Relaxed structures from a DFT study of AlMe2(OiPr) adsorbed on fluorinated wurtzite ZnO(10-10), with 11.9 F per nm²

They can include metastable forms and reference structures, such as a clean host or a free molecule. Learned potentials proposed many of the starting structures, and made any amorphous part.

A slab (AlC5F32H13O49Zn64), relaxed in r2SCAN+rVV10 with the first 72 atoms held:
164
Lattice="12.9027 0 0 0 10.3924 0 0 0 37" pbc="T T F"
F 0.228 5.084 5
F 6.679 5.086 5.002
F 0.231 10.291 5
F 6.679 10.28 5.001
F 3.348 4.795 5.56
F 9.8 4.792 5.567
F 3.35 9.99 5.565
F 9.803 9.985 5.575
Zn 5.143 0.086 6.165
Zn 11.598 0.092 6.163
Zn 5.142 5.278 6.165
Zn 11.596 5.282 6.166
Zn 1.609 5.006 6.352
Zn 8.059 5.004 6.354
Zn 1.609 10.204 6.354
Zn 8.057 10.197 6.355
O 4.894 1.881 6.752
O 11.345 1.885 6.753
O 4.891 7.072 6.755
O 11.343 7.074 6.755
F 1.657 1.815 6.924
F 8.106 1.809 6.923
F 1.655 7.01 6.924
F 8.105 7.008 6.924
Zn 6.365 2.623 7.646
Zn 12.816 2.628 7.646
O 0.067 4.546 7.565
O 6.515 4.541 7.564
Zn 6.362 7.818 7.645
Zn 12.815 7.821 7.645
O 0.065 9.74 7.562
O 6.511 9.736 7.564
Zn 3.394 2.386 7.68
Zn 9.843 2.387 7.68
Zn 3.392 7.582 7.68
Zn 9.842 7.583 7.68
F 2.96 4.326 7.984
F 9.396 4.321 7.989
F 2.952 9.521 7.987
F 9.393 9.515 7.994
Zn 0.012 5.168 9.414
Zn 6.463 5.165 9.413
Zn 0.011 10.362 9.412
Zn 6.462 10.361 9.413
O 0.015 1.943 9.505
O 6.466 1.941 9.506
O 0.015 7.141 9.506
O 6.466 7.138 9.506
O 3.229 1.921 9.574
O 9.68 1.92 9.573
O 3.228 7.118 9.574
O 9.68 7.115 9.574
Zn 3.212 5.186 9.766
Zn 9.664 5.185 9.766
Zn 3.213 10.382 9.767
Zn 9.664 10.382 9.767
Zn 1.595 2.583 10.441
Zn 4.875 2.57 10.447
Zn 8.046 2.583 10.441
Zn 11.327 2.569 10.447
Zn 1.595 7.781 10.441
Zn 4.876 7.765 10.447
Zn 8.047 7.78 10.441
Zn 11.326 7.766 10.447
O 1.552 4.545 10.519
O 4.884 4.542 10.481
O 8.002 4.544 10.52
O 11.336 4.541 10.481
O 1.551 9.742 10.519
O 4.884 9.737 10.481
O 8.002 9.741 10.52
O 11.336 9.738 10.481
O 7.992 1.948 12.31
O 1.55 1.97 12.315
O 4.879 1.954 12.338
O 11.344 1.961 12.349
Zn 4.905 5.182 12.341
Zn 11.348 5.172 12.347
O 11.344 7.147 12.343
O 1.55 7.16 12.308
O 4.9 7.155 12.346
O 7.997 7.161 12.316
Zn 11.376 10.379 12.337
Zn 1.571 0.006 12.372
Zn 1.566 5.197 12.37
Zn 8.023 5.197 12.376
Zn 4.913 10.371 12.35
Zn 8.017 10.372 12.387
Zn 3.219 7.802 13.036
Zn 3.215 2.606 13.061
Zn 9.655 2.572 13.059
Zn 9.665 7.8 13.053
O 3.233 4.547 13.208
O 9.685 4.512 13.203
O 3.232 9.738 13.197
O 9.714 9.739 13.175
O 6.459 4.518 13.303
O 0.008 4.556 13.335
O 0.018 9.756 13.345
Zn 6.454 2.547 13.423
Zn 0.014 2.587 13.424
Zn 0.015 7.785 13.415
Zn 6.468 7.81 13.439
O 6.451 9.778 13.365
F 9.353 1.7 14.848
F 9.444 6.896 14.818
F 2.956 6.974 14.831
F 2.994 1.741 14.852
Zn 3.382 5.031 15.093
Zn 9.863 4.952 15.095
Zn 6.352 5.195 15.136
Zn 3.427 10.171 15.085
Zn 9.882 10.162 15.082
Zn 12.827 0.038 15.205
Zn 12.82 5.268 15.177
Zn 6.436 0.033 15.296
O 0.075 1.962 15.274
O 6.461 1.983 15.297
O 6.498 7.101 15.256
O 0.078 7.18 15.269
F 8.162 9.348 15.553
F 8.111 4.409 15.848
F 1.66 4.445 15.876
F 1.687 9.637 15.895
O 4.896 9.636 16.038
O 4.858 4.53 16.06
O 11.354 4.53 16.077
O 11.343 9.694 16.086
Zn 8.072 7.527 16.436
Zn 1.617 2.445 16.453
Zn 8.058 2.396 16.484
Zn 1.622 7.642 16.479
Zn 5.117 2.726 16.616
Zn 5.149 7.851 16.637
Zn 11.63 2.738 16.663
Zn 11.59 7.889 16.655
F 3.336 2.304 17.285
F 9.837 2.34 17.265
F 3.355 7.373 17.272
F 9.807 7.365 17.263
F 7.525 0.556 17.406
F 0.259 2.554 17.832
F 6.694 7.613 17.817
F 0.232 7.728 17.826
H 6.308 4.865 17.918
O 6.649 2.834 18.007
H 4.417 0.365 18.365
H 8.74 4.477 18.386
C 6.62 4.15 18.684
Al 6.833 1.182 18.925
C 5.099 0.348 19.218
C 7.997 4.52 19.185
H 4.596 3.812 19.366
H 5.27 9.684 19.459
H 7.97 5.546 19.558
C 5.567 4.109 19.769
H 9.175 1.595 19.919
H 8.318 3.861 19.991
H 4.56 0.78 20.067
H 5.463 5.098 20.217
C 8.225 1.195 20.284
H 8.416 0.162 20.596
H 5.849 3.407 20.559
H 7.96 1.744 21.192

A slab (AlC5F32H13O49Zn64), relaxed in r2SCAN+rVV10 with the first 72 atoms held:
164
Lattice="12.9027 0 0 0 10.3924 0 0 0 37" pbc="T T F"
F 0.228 5.084 5
F 6.679 5.086 5.002
F 0.231 10.291 5
F 6.679 10.28 5.001
F 3.348 4.795 5.56
F 9.8 4.792 5.567
F 3.35 9.99 5.565
F 9.803 9.985 5.575
Zn 5.143 0.086 6.165
Zn 11.598 0.092 6.163
Zn 5.142 5.278 6.165
Zn 11.596 5.282 6.166
Zn 1.609 5.006 6.352
Zn 8.059 5.004 6.354
Zn 1.609 10.204 6.354
Zn 8.057 10.197 6.355
O 4.894 1.881 6.752
O 11.345 1.885 6.753
O 4.891 7.072 6.755
O 11.343 7.074 6.755
F 1.657 1.815 6.924
F 8.106 1.809 6.923
F 1.655 7.01 6.924
F 8.105 7.008 6.924
Zn 6.365 2.623 7.646
Zn 12.816 2.628 7.646
O 0.067 4.546 7.565
O 6.515 4.541 7.564
Zn 6.362 7.818 7.645
Zn 12.815 7.821 7.645
O 0.065 9.74 7.562
O 6.511 9.736 7.564
Zn 3.394 2.386 7.68
Zn 9.843 2.387 7.68
Zn 3.392 7.582 7.68
Zn 9.842 7.583 7.68
F 2.96 4.326 7.984
F 9.396 4.321 7.989
F 2.952 9.521 7.987
F 9.393 9.515 7.994
Zn 0.012 5.168 9.414
Zn 6.463 5.165 9.413
Zn 0.011 10.362 9.412
Zn 6.462 10.361 9.413
O 0.015 1.943 9.505
O 6.466 1.941 9.506
O 0.015 7.141 9.506
O 6.466 7.138 9.506
O 3.229 1.921 9.574
O 9.68 1.92 9.573
O 3.228 7.118 9.574
O 9.68 7.115 9.574
Zn 3.212 5.186 9.766
Zn 9.664 5.185 9.766
Zn 3.213 10.382 9.767
Zn 9.664 10.382 9.767
Zn 1.595 2.583 10.441
Zn 4.875 2.57 10.447
Zn 8.046 2.583 10.441
Zn 11.327 2.569 10.447
Zn 1.595 7.781 10.441
Zn 4.876 7.765 10.447
Zn 8.047 7.78 10.441
Zn 11.326 7.766 10.447
O 1.552 4.545 10.519
O 4.884 4.542 10.481
O 8.002 4.544 10.52
O 11.336 4.541 10.481
O 1.551 9.742 10.519
O 4.884 9.737 10.481
O 8.002 9.741 10.52
O 11.336 9.738 10.481
O 1.538 1.95 12.316
O 4.893 1.965 12.35
O 7.997 1.972 12.314
O 11.332 1.957 12.342
Zn 4.902 5.173 12.345
Zn 11.356 5.186 12.34
O 4.894 7.148 12.344
O 1.543 7.161 12.319
O 8.004 7.161 12.31
O 11.351 7.159 12.349
Zn 4.934 10.384 12.331
Zn 11.358 10.373 12.349
Zn 8.018 0.009 12.37
Zn 1.573 5.195 12.378
Zn 8.02 5.199 12.372
Zn 1.566 10.372 12.385
Zn 9.671 7.804 13.045
Zn 3.202 2.568 13.066
Zn 9.664 2.612 13.051
Zn 3.213 7.8 13.053
O 3.239 4.509 13.195
O 9.687 4.55 13.213
O 3.272 9.741 13.154
O 9.677 9.741 13.192
O 0.004 4.523 13.305
O 6.463 4.559 13.34
O 6.47 9.757 13.35
Zn 0.002 2.552 13.434
Zn 6.463 2.59 13.427
Zn 6.467 7.785 13.414
O 12.899 9.774 13.35
Zn 0.018 7.804 13.451
F 9.413 1.76 14.841
F 2.991 6.883 14.814
F 9.411 6.965 14.84
F 2.924 1.7 14.865
Zn 3.42 4.943 15.087
Zn 9.848 5.02 15.099
Zn 12.808 5.181 15.146
Zn 3.446 10.16 15.059
Zn 9.859 10.202 15.075
Zn 6.371 0.043 15.206
Zn 6.377 5.266 15.183
Zn 12.894 0.037 15.271
O 0.006 1.992 15.315
O 6.507 1.967 15.28
O 0.041 7.088 15.275
O 6.534 7.181 15.27
F 1.72 9.316 15.439
F 1.667 4.343 15.784
F 8.12 4.441 15.887
F 8.133 9.645 15.9
O 11.339 9.659 16
O 4.904 4.537 16.083
O 11.317 4.525 16.088
O 4.888 9.697 16.092
Zn 1.629 7.56 16.423
Zn 1.59 2.378 16.506
Zn 8.054 2.441 16.459
Zn 8.081 7.646 16.475
Zn 11.599 7.89 16.627
Zn 5.157 2.743 16.67
Zn 11.567 2.725 16.661
Zn 5.146 7.89 16.653
F 1.103 0.442 17.299
F 9.776 2.246 17.281
F 3.355 2.382 17.302
F 3.357 7.375 17.258
F 9.818 7.394 17.277
F 6.693 2.554 17.838
H 0.499 5.354 17.823
F 6.692 7.729 17.825
F 0.272 7.851 17.791
O 0.135 2.64 18.095
H 10.846 0.166 18.38
H 1.973 4.556 18.448
H 11.124 4.586 18.559
C 0.955 4.868 18.689
Al 0.389 0.912 18.856
C 0.105 3.7 19.127
C 11.56 0.09 19.203
C 11.573 4.083 19.42
H 11.696 9.416 19.417
H 1.004 5.614 19.483
H 10.971 3.209 19.676
H 2.612 1.7 19.889
H 0.559 3.249 20.017
H 11.08 0.526 20.085
H 2.317 0.006 20.227
C 1.831 0.985 20.164
H 11.543 4.777 20.262
H 1.5 1.23 21.177

A slab (AlC5F32H13O49Zn64), relaxed in r2SCAN+rVV10 with the first 72 atoms held:
164
Lattice="12.9027 0 0 0 10.3924 0 0 0 37" pbc="T T F"
F 0.228 5.084 5
F 6.679 5.086 5.002
F 0.231 10.291 5
F 6.679 10.28 5.001
F 3.348 4.795 5.56
F 9.8 4.792 5.567
F 3.35 9.99 5.565
F 9.803 9.985 5.575
Zn 5.143 0.086 6.165
Zn 11.598 0.092 6.163
Zn 5.142 5.278 6.165
Zn 11.596 5.282 6.166
Zn 1.609 5.006 6.352
Zn 8.059 5.004 6.354
Zn 1.609 10.204 6.354
Zn 8.057 10.197 6.355
O 4.894 1.881 6.752
O 11.345 1.885 6.753
O 4.891 7.072 6.755
O 11.343 7.074 6.755
F 1.657 1.815 6.924
F 8.106 1.809 6.923
F 1.655 7.01 6.924
F 8.105 7.008 6.924
Zn 6.365 2.623 7.646
Zn 12.816 2.628 7.646
O 0.067 4.546 7.565
O 6.515 4.541 7.564
Zn 6.362 7.818 7.645
Zn 12.815 7.821 7.645
O 0.065 9.74 7.562
O 6.511 9.736 7.564
Zn 3.394 2.386 7.68
Zn 9.843 2.387 7.68
Zn 3.392 7.582 7.68
Zn 9.842 7.583 7.68
F 2.96 4.326 7.984
F 9.396 4.321 7.989
F 2.952 9.521 7.987
F 9.393 9.515 7.994
Zn 0.012 5.168 9.414
Zn 6.463 5.165 9.413
Zn 0.011 10.362 9.412
Zn 6.462 10.361 9.413
O 0.015 1.943 9.505
O 6.466 1.941 9.506
O 0.015 7.141 9.506
O 6.466 7.138 9.506
O 3.229 1.921 9.574
O 9.68 1.92 9.573
O 3.228 7.118 9.574
O 9.68 7.115 9.574
Zn 3.212 5.186 9.766
Zn 9.664 5.185 9.766
Zn 3.213 10.382 9.767
Zn 9.664 10.382 9.767
Zn 1.595 2.583 10.441
Zn 4.875 2.57 10.447
Zn 8.046 2.583 10.441
Zn 11.327 2.569 10.447
Zn 1.595 7.781 10.441
Zn 4.876 7.765 10.447
Zn 8.047 7.78 10.441
Zn 11.326 7.766 10.447
O 1.552 4.545 10.519
O 4.884 4.542 10.481
O 8.002 4.544 10.52
O 11.336 4.541 10.481
O 1.551 9.742 10.519
O 4.884 9.737 10.481
O 8.002 9.741 10.52
O 11.336 9.738 10.481
O 11.323 1.948 12.336
O 1.637 1.956 12.299
O 4.9 1.952 12.319
O 8.029 1.961 12.315
Zn 11.33 5.194 12.346
O 1.545 7.147 12.31
O 4.886 7.128 12.332
O 8.011 7.152 12.313
O 11.322 7.16 12.344
Zn 4.898 10.376 12.346
Zn 1.571 5.189 12.384
Zn 4.867 5.152 12.363
Zn 8.014 5.189 12.38
Zn 1.564 10.384 12.377
Zn 8.002 10.39 12.372
Zn 11.36 10.356 12.359
Zn 9.666 2.575 13.124
Zn 3.217 7.773 13.054
Zn 9.656 7.836 13.063
Zn 0.038 2.631 13.213
Zn 3.258 2.587 13.161
O 9.686 4.525 13.238
O 3.232 9.717 13.183
O 9.675 9.774 13.221
O 3.206 4.537 13.26
O 6.449 4.545 13.328
O 0.012 9.741 13.336
O 6.452 9.719 13.322
Zn 6.462 2.575 13.381
O 12.883 4.568 13.361
Zn 0.006 7.773 13.411
Zn 6.453 7.75 13.411
F 9.426 6.975 14.846
F 0.36 1.82 14.916
F 3.515 1.767 14.934
F 3.039 7.005 14.873
F 9.466 1.817 14.974
Zn 9.813 5.01 15.104
Zn 3.331 10.11 15.08
Zn 9.837 10.244 15.119
Zn 6.337 0.003 15.178
O 6.532 1.917 15.203
Zn 3.275 4.984 15.192
Zn 6.266 5.204 15.188
Zn 12.843 5.225 15.231
O 6.488 7.118 15.262
O 0.066 7.177 15.26
Zn 12.89 10.311 15.263
F 8.07 4.489 15.892
F 8.109 9.601 15.882
O 4.811 4.399 16.037
O 11.31 9.612 16.004
F 1.603 4.708 16.068
O 4.861 9.657 16.051
O 1.7 9.81 16.117
O 11.282 4.703 16.192
Zn 4.985 2.549 16.476
Zn 7.888 2.493 16.475
Zn 8.026 7.606 16.456
Zn 1.586 7.792 16.451
Zn 11.534 7.813 16.579
Zn 5.093 7.862 16.619
F 12.2 1.573 17.212
F 9.753 7.376 17.299
F 3.305 7.468 17.337
Zn 2.049 0.672 17.466
Zn 11.19 3.416 17.508
F 3.563 1.769 17.595
F 9.444 2.564 17.563
F 6.465 2.456 17.785
F 6.637 7.696 17.816
F 0.155 7.751 17.837
Al 12.183 1.37 18.925
O 1.026 1.005 19.069
H 3.217 9.797 19.156
H 12.041 4.405 19.317
H 1.708 8.857 19.376
H 9.978 0.26 19.458
C 11.796 3.353 19.522
H 11.293 9.484 19.567
C 11.006 0.121 19.803
C 2.39 9.568 19.846
H 3.366 1.759 20.145
H 10.897 3.344 20.141
H 12.645 3.108 20.181
C 1.668 0.443 20.255
H 2.85 9.084 20.709
H 10.992 0.213 20.893
C 2.586 1.485 20.857
H 0.862 0.189 20.954
H 2.034 2.386 21.129
H 3.06 1.091 21.758

A slab (AlC5F32H13O49Zn64), relaxed in r2SCAN+rVV10 with the first 72 atoms held:
164
Lattice="12.9027 0 0 0 10.3924 0 0 0 37" pbc="T T F"
F 0.228 5.084 5
F 6.679 5.086 5.002
F 0.231 10.291 5
F 6.679 10.28 5.001
F 3.348 4.795 5.56
F 9.8 4.792 5.567
F 3.35 9.99 5.565
F 9.803 9.985 5.575
Zn 5.143 0.086 6.165
Zn 11.598 0.092 6.163
Zn 5.142 5.278 6.165
Zn 11.596 5.282 6.166
Zn 1.609 5.006 6.352
Zn 8.059 5.004 6.354
Zn 1.609 10.204 6.354
Zn 8.057 10.197 6.355
O 4.894 1.881 6.752
O 11.345 1.885 6.753
O 4.891 7.072 6.755
O 11.343 7.074 6.755
F 1.657 1.815 6.924
F 8.106 1.809 6.923
F 1.655 7.01 6.924
F 8.105 7.008 6.924
Zn 6.365 2.623 7.646
Zn 12.816 2.628 7.646
O 0.067 4.546 7.565
O 6.515 4.541 7.564
Zn 6.362 7.818 7.645
Zn 12.815 7.821 7.645
O 0.065 9.74 7.562
O 6.511 9.736 7.564
Zn 3.394 2.386 7.68
Zn 9.843 2.387 7.68
Zn 3.392 7.582 7.68
Zn 9.842 7.583 7.68
F 2.96 4.326 7.984
F 9.396 4.321 7.989
F 2.952 9.521 7.987
F 9.393 9.515 7.994
Zn 0.012 5.168 9.414
Zn 6.463 5.165 9.413
Zn 0.011 10.362 9.412
Zn 6.462 10.361 9.413
O 0.015 1.943 9.505
O 6.466 1.941 9.506
O 0.015 7.141 9.506
O 6.466 7.138 9.506
O 3.229 1.921 9.574
O 9.68 1.92 9.573
O 3.228 7.118 9.574
O 9.68 7.115 9.574
Zn 3.212 5.186 9.766
Zn 9.664 5.185 9.766
Zn 3.213 10.382 9.767
Zn 9.664 10.382 9.767
Zn 1.595 2.583 10.441
Zn 4.875 2.57 10.447
Zn 8.046 2.583 10.441
Zn 11.327 2.569 10.447
Zn 1.595 7.781 10.441
Zn 4.876 7.765 10.447
Zn 8.047 7.78 10.441
Zn 11.326 7.766 10.447
O 1.552 4.545 10.519
O 4.884 4.542 10.481
O 8.002 4.544 10.52
O 11.336 4.541 10.481
O 1.551 9.742 10.519
O 4.884 9.737 10.481
O 8.002 9.741 10.52
O 11.336 9.738 10.481
Zn 4.934 0.02 12.311
O 8.002 1.948 12.333
O 1.552 1.982 12.337
Zn 4.899 5.19 12.326
Zn 11.323 5.188 12.318
Zn 1.567 5.255 12.331
O 8.045 7.142 12.331
O 11.357 7.156 12.348
Zn 11.328 10.383 12.319
Zn 1.546 0.012 12.36
O 4.873 1.99 12.368
O 11.336 1.961 12.365
Zn 8.015 5.172 12.359
O 1.548 7.222 12.419
O 4.873 7.168 12.374
Zn 8.052 10.378 12.379
Zn 3.207 2.705 13.016
Zn 3.229 7.875 13.04
Zn 9.655 2.544 13.1
Zn 9.688 7.818 13.052
O 9.683 4.503 13.229
O 3.247 9.797 13.192
O 6.447 4.533 13.322
O 0.007 4.592 13.312
O 3.21 4.657 13.28
Zn 6.494 7.814 13.328
O 9.715 9.748 13.318
Zn 0.006 2.629 13.367
Zn 6.464 2.562 13.422
O 6.469 9.778 13.364
O 12.871 9.793 13.385
Zn 12.849 7.82 13.452
F 2.972 1.967 14.878
F 9.803 7.047 14.911
Zn 3.482 0.039 14.999
F 9.42 1.704 14.955
Zn 12.759 0.289 15.093
Zn 9.778 4.941 15.068
Zn 3.401 5.05 15.146
Zn 0.019 5.238 15.099
Zn 6.321 5.19 15.141
Zn 6.404 0.062 15.207
O 6.485 7.127 15.166
Zn 9.885 10.132 15.204
O 6.503 1.986 15.318
O 0.003 2.197 15.322
O 12.805 7.184 15.395
F 3.103 7.223 15.609
F 1.678 9.934 15.667
F 8.076 4.43 15.869
F 8.134 9.466 15.907
F 1.676 4.565 16.013
O 4.836 9.791 16.082
O 4.861 4.598 16.172
O 11.332 4.852 16.169
Zn 5.025 7.925 16.241
Zn 1.354 8.038 16.291
O 11.431 9.939 16.3
Zn 1.625 2.537 16.492
Zn 8.051 2.462 16.509
Zn 11.11 6.804 16.576
Zn 7.76 7.551 16.593
Zn 5.144 2.77 16.677
Zn 11.614 2.96 16.722
F 3.347 2.296 17.331
F 9.822 2.571 17.308
F 9.227 6.655 17.3
F 6.208 7.67 17.766
F 6.675 2.576 17.877
F 0.256 2.746 17.877
O 0.743 8.932 17.907
Al 11.94 9.484 17.909
H 9.017 0.401 18.092
H 3.387 8.417 18.108
F 11.236 7.935 18.18
H 7.353 10.222 18.35
H 2.694 0.342 18.512
H 2.39 7.023 18.658
H 8.723 9.198 18.793
C 8.362 10.233 18.769
C 2.736 8.032 18.905
F 11.646 0.14 19.144
C 1.582 8.99 19.105
C 2.046 0.019 19.329
H 1.199 0.702 19.408
H 3.355 7.959 19.799
H 0.961 8.653 19.941
H 8.001 1.491 20.113
C 8.381 0.469 20.154
H 2.62 0.082 20.255
H 9.395 0.498 20.552
H 7.755 10.297 20.847

A slab (F32O48Zn64), relaxed in r2SCAN+rVV10 with the first 72 atoms held:
144
Lattice="12.9027 0 0 0 10.3924 0 0 0 30" pbc="T T F"
F 0.228 5.084 5
F 6.679 5.086 5.002
F 0.231 10.291 5
F 6.679 10.28 5.001
F 3.348 4.795 5.56
F 9.8 4.792 5.567
F 3.35 9.99 5.565
F 9.803 9.985 5.575
Zn 5.143 0.086 6.165
Zn 11.598 0.092 6.163
Zn 5.142 5.278 6.165
Zn 11.596 5.282 6.166
Zn 1.609 5.006 6.352
Zn 8.059 5.004 6.354
Zn 1.609 10.204 6.354
Zn 8.057 10.197 6.355
O 4.894 1.881 6.752
O 11.345 1.885 6.753
O 4.891 7.072 6.755
O 11.343 7.074 6.755
F 1.657 1.815 6.924
F 8.106 1.809 6.923
F 1.655 7.01 6.924
F 8.105 7.008 6.924
Zn 6.365 2.623 7.646
Zn 12.816 2.628 7.646
O 0.067 4.546 7.565
O 6.515 4.541 7.564
Zn 6.362 7.818 7.645
Zn 12.815 7.821 7.645
O 0.065 9.74 7.562
O 6.511 9.736 7.564
Zn 3.394 2.386 7.68
Zn 9.843 2.387 7.68
Zn 3.392 7.582 7.68
Zn 9.842 7.583 7.68
F 2.96 4.326 7.984
F 9.396 4.321 7.989
F 2.952 9.521 7.987
F 9.393 9.515 7.994
Zn 0.012 5.168 9.414
Zn 6.463 5.165 9.413
Zn 0.011 10.362 9.412
Zn 6.462 10.361 9.413
O 0.015 1.943 9.505
O 6.466 1.941 9.506
O 0.015 7.141 9.506
O 6.466 7.138 9.506
O 3.229 1.921 9.574
O 9.68 1.92 9.573
O 3.228 7.118 9.574
O 9.68 7.115 9.574
Zn 3.212 5.186 9.766
Zn 9.664 5.185 9.766
Zn 3.213 10.382 9.767
Zn 9.664 10.382 9.767
Zn 1.595 2.583 10.441
Zn 4.875 2.57 10.447
Zn 8.046 2.583 10.441
Zn 11.327 2.569 10.447
Zn 1.595 7.781 10.441
Zn 4.876 7.765 10.447
Zn 8.047 7.78 10.441
Zn 11.326 7.766 10.447
O 1.552 4.545 10.519
O 4.884 4.542 10.481
O 8.002 4.544 10.52
O 11.336 4.541 10.481
O 1.551 9.742 10.519
O 4.884 9.737 10.481
O 8.002 9.741 10.52
O 11.336 9.738 10.481
O 4.875 1.941 12.311
O 8.002 1.923 12.297
O 1.557 1.973 12.327
O 11.361 1.955 12.349
Zn 4.914 5.196 12.342
O 11.339 7.139 12.346
O 1.537 7.158 12.304
O 4.908 7.166 12.348
O 7.98 7.167 12.319
Zn 11.373 10.372 12.338
Zn 1.565 0.009 12.369
Zn 1.562 5.197 12.369
Zn 8.017 5.205 12.379
Zn 11.338 5.164 12.354
Zn 7.997 10.339 12.407
Zn 4.937 10.358 12.364
Zn 3.225 2.633 13.023
Zn 9.662 2.56 13.029
Zn 3.215 7.797 13.001
Zn 9.656 7.777 13.061
O 9.672 4.493 13.204
O 3.235 4.567 13.212
O 3.229 9.734 13.178
O 9.716 9.717 13.165
O 6.457 4.518 13.309
O 0.007 4.553 13.332
O 0.017 9.754 13.347
Zn 6.456 2.545 13.357
Zn 0.018 2.588 13.44
Zn 0.007 7.782 13.419
O 6.446 9.786 13.432
Zn 6.468 7.812 13.486
F 9.386 1.659 14.813
F 3.227 1.76 14.834
F 9.398 6.829 14.801
F 2.941 7.005 14.812
Zn 9.822 4.907 15.113
Zn 3.363 5.092 15.102
Zn 3.455 10.091 15.056
Zn 9.883 10.099 15.079
Zn 12.831 0.031 15.208
O 6.39 2.024 15.232
Zn 6.325 5.126 15.178
Zn 12.816 5.269 15.172
O 0.108 1.954 15.291
O 6.466 7.035 15.274
O 0.078 7.178 15.275
Zn 6.489 0.025 15.459
F 8.192 9.223 15.493
F 8.083 4.307 15.904
F 1.656 4.427 15.885
F 1.699 9.639 15.881
O 11.352 4.503 16.037
O 4.802 4.45 16.059
O 4.885 9.63 16.088
O 11.352 9.688 16.093
Zn 4.791 2.559 16.163
Zn 8.097 2.278 16.358
Zn 1.557 2.449 16.528
Zn 8.064 7.468 16.457
Zn 1.615 7.648 16.489
Zn 11.602 2.737 16.685
Zn 5.154 7.836 16.665
Zn 11.592 7.884 16.673
F 7.476 0.665 17.139
F 9.824 7.308 17.235
F 3.272 2.172 17.29
F 9.81 2.385 17.258
F 3.348 7.327 17.25
F 6.699 7.606 17.818
F 0.236 7.745 17.836
F 0.195 2.553 17.884

A slab (F32O48Zn64), relaxed in r2SCAN+rVV10 with the first 72 atoms held:
144
Lattice="12.9027 0 0 0 10.3924 0 0 0 30" pbc="T T F"
F 0.228 5.084 5
F 6.679 5.086 5.002
F 0.231 10.291 5
F 6.679 10.28 5.001
F 3.348 4.795 5.56
F 9.8 4.792 5.567
F 3.35 9.99 5.565
F 9.803 9.985 5.575
Zn 5.143 0.086 6.165
Zn 11.598 0.092 6.163
Zn 5.142 5.278 6.165
Zn 11.596 5.282 6.166
Zn 1.609 5.006 6.352
Zn 8.059 5.004 6.354
Zn 1.609 10.204 6.354
Zn 8.057 10.197 6.355
O 4.894 1.881 6.752
O 11.345 1.885 6.753
O 4.891 7.072 6.755
O 11.343 7.074 6.755
F 1.657 1.815 6.924
F 8.106 1.809 6.923
F 1.655 7.01 6.924
F 8.105 7.008 6.924
Zn 6.365 2.623 7.646
Zn 12.816 2.628 7.646
O 0.067 4.546 7.565
O 6.515 4.541 7.564
Zn 6.362 7.818 7.645
Zn 12.815 7.821 7.645
O 0.065 9.74 7.562
O 6.511 9.736 7.564
Zn 3.394 2.386 7.68
Zn 9.843 2.387 7.68
Zn 3.392 7.582 7.68
Zn 9.842 7.583 7.68
F 2.96 4.326 7.984
F 9.396 4.321 7.989
F 2.952 9.521 7.987
F 9.393 9.515 7.994
Zn 0.012 5.168 9.414
Zn 6.463 5.165 9.413
Zn 0.011 10.362 9.412
Zn 6.462 10.361 9.413
O 0.015 1.943 9.505
O 6.466 1.941 9.506
O 0.015 7.141 9.506
O 6.466 7.138 9.506
O 3.229 1.921 9.574
O 9.68 1.92 9.573
O 3.228 7.118 9.574
O 9.68 7.115 9.574
Zn 3.212 5.186 9.766
Zn 9.664 5.185 9.766
Zn 3.213 10.382 9.767
Zn 9.664 10.382 9.767
Zn 1.595 2.583 10.441
Zn 4.875 2.57 10.447
Zn 8.046 2.583 10.441
Zn 11.327 2.569 10.447
Zn 1.595 7.781 10.441
Zn 4.876 7.765 10.447
Zn 8.047 7.78 10.441
Zn 11.326 7.766 10.447
O 1.552 4.545 10.519
O 4.884 4.542 10.481
O 8.002 4.544 10.52
O 11.336 4.541 10.481
O 1.551 9.742 10.519
O 4.884 9.737 10.481
O 8.002 9.741 10.52
O 11.336 9.738 10.481
O 1.55 1.961 12.309
O 4.893 1.954 12.343
O 8.002 1.962 12.309
O 11.344 1.955 12.343
Zn 4.904 5.175 12.347
Zn 11.354 5.174 12.348
O 11.343 7.15 12.343
O 1.55 7.158 12.309
O 4.892 7.151 12.344
O 8 7.158 12.309
Zn 4.904 10.37 12.348
Zn 11.355 10.372 12.347
Zn 8.02 -0.001 12.375
Zn 1.568 5.195 12.375
Zn 8.02 5.194 12.376
Zn 1.57 10.39 12.376
Zn 3.216 2.6 13.048
Zn 9.666 7.797 13.049
Zn 9.667 2.601 13.051
Zn 3.215 7.797 13.052
O 3.234 4.538 13.208
O 9.685 4.539 13.211
O 3.235 9.735 13.212
O 9.686 9.735 13.209
O 0.009 4.55 13.335
O 6.459 4.551 13.337
O 0.009 9.746 13.335
O 6.461 9.746 13.335
Zn 0.016 2.579 13.423
Zn 6.467 2.581 13.422
Zn 0.015 7.775 13.422
Zn 6.467 7.775 13.424
F 2.957 1.745 14.828
F 9.411 1.743 14.831
F 2.954 6.936 14.831
F 9.407 6.94 14.829
Zn 3.394 4.992 15.104
Zn 9.846 4.996 15.106
Zn 3.398 10.193 15.107
Zn 9.848 10.191 15.104
Zn 6.365 0.042 15.189
Zn 12.813 0.04 15.191
Zn 6.358 5.236 15.193
Zn 12.812 5.236 15.191
O 0.067 1.957 15.271
O 6.521 1.959 15.27
O 0.067 7.153 15.27
O 6.519 7.153 15.272
F 1.662 4.423 15.881
F 8.113 4.427 15.883
F 1.664 9.622 15.878
F 8.116 9.619 15.879
O 4.875 4.49 16.064
O 11.329 4.493 16.062
O 4.882 9.695 16.065
O 11.33 9.688 16.063
Zn 1.612 2.426 16.472
Zn 8.063 2.43 16.473
Zn 1.613 7.625 16.469
Zn 8.066 7.622 16.471
Zn 5.141 2.7 16.659
Zn 11.593 2.704 16.66
Zn 5.147 7.907 16.662
Zn 11.595 7.9 16.661
F 3.35 2.206 17.257
F 9.801 2.215 17.259
F 3.352 7.426 17.259
F 9.805 7.404 17.257
F 0.23 2.535 17.822
F 6.68 2.534 17.822
F 0.234 7.729 17.822
F 6.687 7.735 17.823
